Relaxed structures: GaSb/AlSb on GaAs0.3Sb0.7(110)

Each layer is strained to the substrate's lattice, and an alloy is one quasirandom cell.

Bulk GaSb, strained in its (110) plane (GaSb), relaxed in r2SCAN+rVV10:
{"group": "Imm2", "cell": {"a": 4.223, "b": 4.378, "c": 5.972}, "sites": [["Ga", "2a", 0, 0, 0.0029], ["Sb", "2b", 0, 0.5, 0.2471]]}

Bulk AlSb, strained in its (110) plane (AlSb), relaxed in r2SCAN+rVV10:
{"group": "Imm2", "cell": {"a": 4.223, "b": 4.455, "c": 5.972}, "sites": [["Al", "2a", 0, 0, 0.0047], ["Sb", "2b", 0, 0.5, 0.2453]]}

A superlattice of the two layers (8 Al, 8 Ga and 16 Sb atoms), relaxed in r2SCAN:
32
Lattice="4.2228 0 0 0 5.972 0 0 0 35.3355" pbc="T T T"
Ga 0 0.023 1.093
Sb 2.111 4.467 1.092
Sb 0 1.485 3.279
Ga 2.111 3.011 3.282
Ga 0 0.025 5.469
Sb 2.111 4.469 5.471
Sb 0 1.482 7.66
Ga 2.111 3.01 7.661
Ga 0 0.024 9.851
Sb 2.111 4.468 9.852
Sb 0 1.482 12.041
Ga 2.111 3.01 12.043
Ga 0 0.024 14.23
Sb 2.111 4.47 14.234
Sb 0 1.48 16.421
Ga 2.111 3.008 16.42
Al 0 0.021 18.633
Sb 2.111 4.445 18.63
Sb 0 1.457 20.861
Al 2.111 3.006 20.858
Al 0 0.02 23.088
Sb 2.111 4.444 23.086
Sb 0 1.459 25.313
Al 2.111 3.007 25.312
Al 0 0.021 27.539
Sb 2.111 4.445 27.538
Sb 0 1.459 29.766
Al 2.111 3.007 29.764
Al 0 0.021 31.993
Sb 2.111 4.444 31.989
Sb 0 1.461 34.22
Al 2.111 3.007 34.217
